Relaxed structures: P4/nmm BiOF(001) on P-4m2 InGaAs2(001) [zincblende (100)]

5 cells of BiOF(001) on 4 of InGaAs2(001), with [2-10] along [010]; the film is strained by −1.0% and −1.0% in the plane and +1.4% along its normal. The learned potential PET-MAD placed the film on the substrate, for up to three pairs of terminations. DFT then relaxed up to 6 Å on each side of the interface, with the rest of the substrate held and the rest of the film rigid, and the same atoms of each slab alone.

The interface (32 As, 30 Bi, 30 F, 16 Ga, 16 In and 30 O atoms), relaxed in r2SCAN+rVV10:
154
Lattice="0 8.2574 0 -8.2574 0 0 0 0 53.76" pbc="T T F"
As -2.068 0.227 6.619
Ga -6.193 2.06 6.588
As -2.066 3.893 6.62
As -6.197 4.356 6.619
Ga -2.064 6.188 6.588
As -6.195 8.022 6.62
In -4.131 4.124 8.307
In -0.003 4.122 8.31
In -4.131 8.251 8.31
In -0.003 8.253 8.307
As -4.124 2.06 9.928
As -0.003 2.058 9.928
As -8.253 6.189 9.928
As -4.132 6.186 9.928
Ga -6.193 2.064 11.281
Ga -2.064 2.064 11.281
Ga -6.193 6.193 11.281
Ga -2.064 6.193 11.281
As -6.193 0 12.644
As -2.064 0 12.644
As -6.193 4.129 12.644
As -2.064 4.129 12.644
In -4.129 0 14.246
In 0 0 14.246
In -4.129 4.129 14.246
In 0 4.129 14.246
As -4.129 2.064 15.848
As 0 2.064 15.848
As -4.129 6.193 15.848
As 0 6.193 15.848
Ga -6.193 2.064 17.21
Ga -2.064 2.064 17.21
Ga -6.193 6.193 17.21
Ga -2.064 6.193 17.21
As -6.193 0 18.573
As -2.064 0 18.573
As -6.193 4.129 18.573
As -2.064 4.129 18.573
In -4.129 0 20.175
In 0 0 20.175
In -4.129 4.129 20.175
In 0 4.129 20.175
As -4.129 2.064 21.777
As 0 2.064 21.777
As -4.129 6.193 21.777
As 0 6.193 21.777
Ga -6.193 2.064 23.14
Ga -2.064 2.064 23.14
Ga -6.193 6.193 23.14
Ga -2.064 6.193 23.14
As -2.014 0.009 24.502
As -6.232 4.133 24.507
As -2.026 4.125 24.506
As -6.242 8.25 24.503
In -4.127 0 26.02
In -4.13 4.129 26.046
In 0 0.006 26.205
In 0 4.137 26.192
As -4.676 2.04 27.661
As -3.58 6.213 27.659
As -0.045 2.076 27.889
As -8.212 6.197 27.893
Ga -2.403 2.169 28.125
Ga -5.854 6.11 28.129
F -2.756 2.607 30.116
F -5.503 5.74 30.135
F -6.711 0.677 30.512
F -1.552 7.66 30.509
F 0 4.161 30.569
Bi -4.132 0.041 31.235
Bi -0.738 1.642 31.215
Bi -5.9 3.362 31.215
Bi -2.365 4.973 31.212
Bi -7.525 6.703 31.219
O -4.132 4.167 32.372
O -2.506 0.886 32.511
O -4.946 1.697 32.455
O -1.645 3.353 32.537
O -6.619 4.984 32.536
O -3.314 6.641 32.453
O -5.758 7.455 32.513
O -7.399 2.509 32.603
O -0.865 5.827 32.6
O -0.002 0.044 32.674
Bi -6.542 0.828 33.842
Bi -3.296 2.561 33.811
Bi -4.965 5.778 33.808
Bi -1.719 7.512 33.839
Bi -0.004 4.17 33.855
F -4.13 0.041 34.669
F -0.97 1.732 34.705
F -5.705 3.408 34.681
F -2.557 4.936 34.682
F -7.292 6.604 34.706
F -6.607 0.87 36.603
F -3.304 2.522 36.603
F -0.001 4.173 36.603
F -4.955 5.825 36.603
F -1.653 7.476 36.603
Bi -4.132 0.046 37.457
Bi -0.829 1.697 37.457
Bi -5.784 3.349 37.457
Bi -2.481 5 37.457
Bi -7.435 6.652 37.457
O -0.003 0.045 38.77
O -2.48 0.872 38.771
O -4.958 1.697 38.77
O -7.435 2.523 38.771
O -1.655 3.348 38.77
O -4.132 4.175 38.771
O -6.609 5 38.77
O -0.829 5.826 38.771
O -3.306 6.651 38.77
O -5.783 7.477 38.771
Bi -6.607 0.873 40.084
Bi -3.304 2.524 40.084
Bi -0.001 4.176 40.084
Bi -4.955 5.827 40.084
Bi -1.652 7.479 40.084
F -4.134 0.043 40.933
F -0.832 1.695 40.933
F -5.786 3.346 40.933
F -2.483 4.998 40.933
F -7.437 6.649 40.933
F -6.584 0.882 42.85
F -3.281 2.534 42.85
F -8.236 4.185 42.85
F -4.933 5.837 42.85
F -1.63 7.488 42.85
Bi -4.181 0.032 43.72
Bi -0.878 1.683 43.72
Bi -5.833 3.334 43.72
Bi -2.53 4.986 43.72
Bi -7.484 6.637 43.72
O -0.037 0.038 45.025
O -2.506 0.865 45.02
O -4.991 1.689 45.025
O -7.46 2.517 45.02
O -1.688 3.341 45.025
O -4.157 4.168 45.02
O -6.643 4.992 45.025
O -0.855 5.82 45.02
O -3.34 6.644 45.025
O -5.809 7.471 45.02
Bi -6.708 0.806 46.339
Bi -3.405 2.458 46.339
Bi -0.102 4.109 46.339
Bi -5.057 5.761 46.339
Bi -1.754 7.412 46.339
F -4.001 0.159 47.152
F -0.699 1.811 47.152
F -5.653 3.462 47.152
F -2.35 5.114 47.152
F -7.304 6.765 47.152

The strained slab of P4/nmm BiOF(001) alone (30 Bi, 30 F and 30 O atoms), relaxed in r2SCAN+rVV10:
90
Lattice="0 8.2574 0 -8.2574 0 0 0 0 30.24" pbc="T T F"
F -6.579 1.061 6.769
F -3.218 2.451 6.782
F -8.172 3.974 6.755
F -4.744 5.908 6.758
F -1.841 7.434 6.781
Bi -5.868 3.295 7.55
Bi -4.105 0.071 7.556
Bi -0.885 1.792 7.554
Bi -2.581 5.08 7.555
Bi -7.463 6.69 7.621
O -6.634 5.025 8.847
O -0.018 0.067 8.858
O -2.498 0.893 8.9
O -4.975 1.72 8.891
O -7.452 2.539 8.898
O -1.668 3.372 8.886
O -4.149 4.201 8.868
O -0.844 5.852 8.854
O -3.321 6.679 8.901
O -5.805 7.499 8.857
Bi -6.629 0.885 10.187
Bi -3.339 2.563 10.173
Bi -0.037 4.21 10.182
Bi -4.988 5.838 10.177
Bi -1.668 7.516 10.188
F -4.14 0.036 11.038
F -0.801 1.67 11.039
F -5.78 3.389 11.034
F -2.451 5.019 11.033
F -7.432 6.663 11.021
F -6.603 0.883 12.963
F -3.3 2.534 12.963
F -8.254 4.186 12.963
F -4.951 5.837 12.963
F -1.648 7.489 12.963
Bi -4.128 0.059 13.817
Bi -0.825 1.71 13.817
Bi -5.779 3.362 13.817
Bi -2.477 5.013 13.817
Bi -7.431 6.664 13.817
O 0.001 0.058 15.131
O -2.476 0.884 15.131
O -4.954 1.709 15.131
O -7.431 2.536 15.131
O -1.651 3.361 15.131
O -4.128 4.187 15.131
O -6.605 5.012 15.131
O -0.825 5.839 15.131
O -3.302 6.664 15.131
O -5.779 7.49 15.131
Bi -6.603 0.885 16.444
Bi -3.3 2.537 16.444
Bi -8.254 4.188 16.444
Bi -4.951 5.84 16.444
Bi -1.648 7.491 16.444
F -4.13 0.056 17.294
F -0.827 1.708 17.294
F -5.782 3.359 17.294
F -2.479 5.011 17.294
F -7.433 6.662 17.294
F -6.58 0.895 19.211
F -3.277 2.547 19.211
F -8.232 4.198 19.211
F -4.929 5.85 19.211
F -1.626 7.501 19.211
Bi -4.177 0.044 20.081
Bi -0.874 1.696 20.081
Bi -5.829 3.347 20.081
Bi -2.526 4.999 20.081
Bi -7.48 6.65 20.081
O -0.033 0.051 21.386
O -2.502 0.878 21.38
O -4.987 1.702 21.386
O -7.456 2.529 21.38
O -1.684 3.354 21.386
O -4.153 4.181 21.38
O -6.638 5.005 21.386
O -0.85 5.832 21.38
O -3.336 6.656 21.386
O -5.805 7.484 21.38
Bi -6.704 0.819 22.699
Bi -3.401 2.47 22.699
Bi -0.098 4.122 22.699
Bi -5.053 5.773 22.699
Bi -1.75 7.425 22.699
F -3.997 0.172 23.512
F -0.694 1.823 23.512
F -5.649 3.475 23.512
F -2.346 5.126 23.512
F -7.3 6.778 23.512

The interface (32 As, 30 Bi, 30 F, 16 Ga, 16 In and 30 O atoms), relaxed in r2SCAN+rVV10:
154
Lattice="0 8.2574 0 -8.2574 0 0 0 0 53.76" pbc="T T F"
In 0 0.005 6.616
In -4.129 4.133 6.616
As -4.127 1.664 6.867
As 0.001 2.473 6.865
As -8.255 5.793 6.867
As -4.128 6.602 6.865
Ga -6.194 2.063 8.317
Ga -2.065 2.064 8.316
Ga -6.193 6.193 8.316
Ga -2.065 6.191 8.317
As -6.18 4.128 9.713
As -2.076 4.127 9.714
As -6.205 8.255 9.714
As -2.051 8.256 9.713
In -4.129 0 11.311
In 0 0 11.311
In -4.129 4.129 11.311
In 0 4.129 11.311
As -4.129 2.064 12.913
As 0 2.064 12.913
As -4.129 6.193 12.913
As 0 6.193 12.913
Ga -6.193 2.064 14.275
Ga -2.064 2.064 14.275
Ga -6.193 6.193 14.275
Ga -2.064 6.193 14.275
As -6.193 0 15.638
As -2.064 0 15.638
As -6.193 4.129 15.638
As -2.064 4.129 15.638
In -4.129 0 17.24
In 0 0 17.24
In -4.129 4.129 17.24
In 0 4.129 17.24
As -4.129 2.064 18.842
As 0 2.064 18.842
As -4.129 6.193 18.842
As 0 6.193 18.842
Ga -6.193 2.064 20.205
Ga -2.064 2.064 20.205
Ga -6.193 6.193 20.205
Ga -2.064 6.193 20.205
As -6.193 0 21.567
As -2.064 0 21.567
As -6.193 4.129 21.567
As -2.064 4.129 21.567
In -4.129 0 23.169
In 0 0 23.169
In -4.129 4.129 23.169
In 0 4.129 23.169
As -4.122 2.05 24.744
As -0.008 2.075 24.747
As -4.14 6.209 24.793
As -0.005 6.175 24.788
Ga -6.19 2.066 26.112
Ga -2.067 2.054 26.138
Ga -6.208 6.188 26.201
Ga -2.07 6.175 26.184
As -1.621 0 27.601
As -6.557 0.06 27.61
As -5.837 4.082 27.604
As -2.505 4.09 27.611
In -4.08 0.265 28.072
In -0.048 3.794 28.087
F -3.83 1.168 30.2
F -0.253 2.774 30.194
F -1.924 6.091 30.476
F -7.138 7.518 30.546
F -5.236 4.467 30.585
Bi -1.174 0.151 31.14
Bi -6.174 1.914 31.19
Bi -2.901 3.584 31.171
Bi -7.813 5.26 31.253
Bi -4.539 6.774 31.252
O -2.034 1.897 32.424
O -5.334 0.245 32.474
O -7.817 1.079 32.476
O -4.519 2.709 32.487
O -6.993 3.542 32.513
O -1.215 4.372 32.502
O -2.864 7.663 32.481
O -3.68 5.202 32.551
O -6.154 6.024 32.577
O -0.385 6.855 32.574
Bi -3.649 1.064 33.773
Bi -0.423 2.711 33.781
Bi -5.36 4.322 33.838
Bi -2.038 6.02 33.833
Bi -6.967 7.726 33.823
F -1.235 0.266 34.641
F -6.147 1.898 34.664
F -2.854 3.522 34.658
F -7.795 5.16 34.683
F -4.499 6.89 34.667
F -3.691 1.05 36.578
F -0.388 2.702 36.578
F -5.342 4.353 36.578
F -2.039 6.005 36.578
F -6.994 7.656 36.578
Bi -1.216 0.226 37.432
Bi -6.17 1.877 37.432
Bi -2.867 3.529 37.432
Bi -7.822 5.18 37.432
Bi -4.519 6.832 37.432
O -5.344 0.225 38.746
O -7.821 1.051 38.746
O -2.041 1.876 38.746
O -4.518 2.703 38.746
O -6.996 3.528 38.746
O -1.215 4.354 38.746
O -3.693 5.179 38.746
O -6.17 6.006 38.746
O -0.39 6.831 38.746
O -2.867 7.657 38.746
Bi -3.69 1.052 40.059
Bi -0.388 2.704 40.059
Bi -5.342 4.355 40.059
Bi -2.039 6.007 40.059
Bi -6.993 7.658 40.059
F -1.218 0.223 40.909
F -6.173 1.875 40.909
F -2.87 3.526 40.909
F -7.824 5.178 40.909
F -4.521 6.829 40.909
F -3.668 1.062 42.826
F -0.365 2.714 42.826
F -5.319 4.365 42.826
F -2.016 6.017 42.826
F -6.971 7.668 42.826
Bi -1.265 0.211 43.696
Bi -6.22 1.863 43.696
Bi -2.917 3.514 43.696
Bi -7.871 5.166 43.696
Bi -4.568 6.817 43.696
O -5.378 0.218 45.001
O -7.847 1.045 44.995
O -2.075 1.869 45.001
O -4.544 2.696 44.995
O -7.029 3.521 45.001
O -1.241 4.348 44.995
O -3.726 5.172 45.001
O -6.196 5.999 44.995
O -0.423 6.824 45.001
O -2.893 7.651 44.995
Bi -3.792 0.986 46.314
Bi -0.489 2.637 46.314
Bi -5.444 4.289 46.314
Bi -2.141 5.94 46.314
Bi -7.095 7.592 46.314
F -1.085 0.339 47.127
F -6.04 1.99 47.127
F -2.737 3.642 47.127
F -7.691 5.293 47.127
F -4.388 6.945 47.127
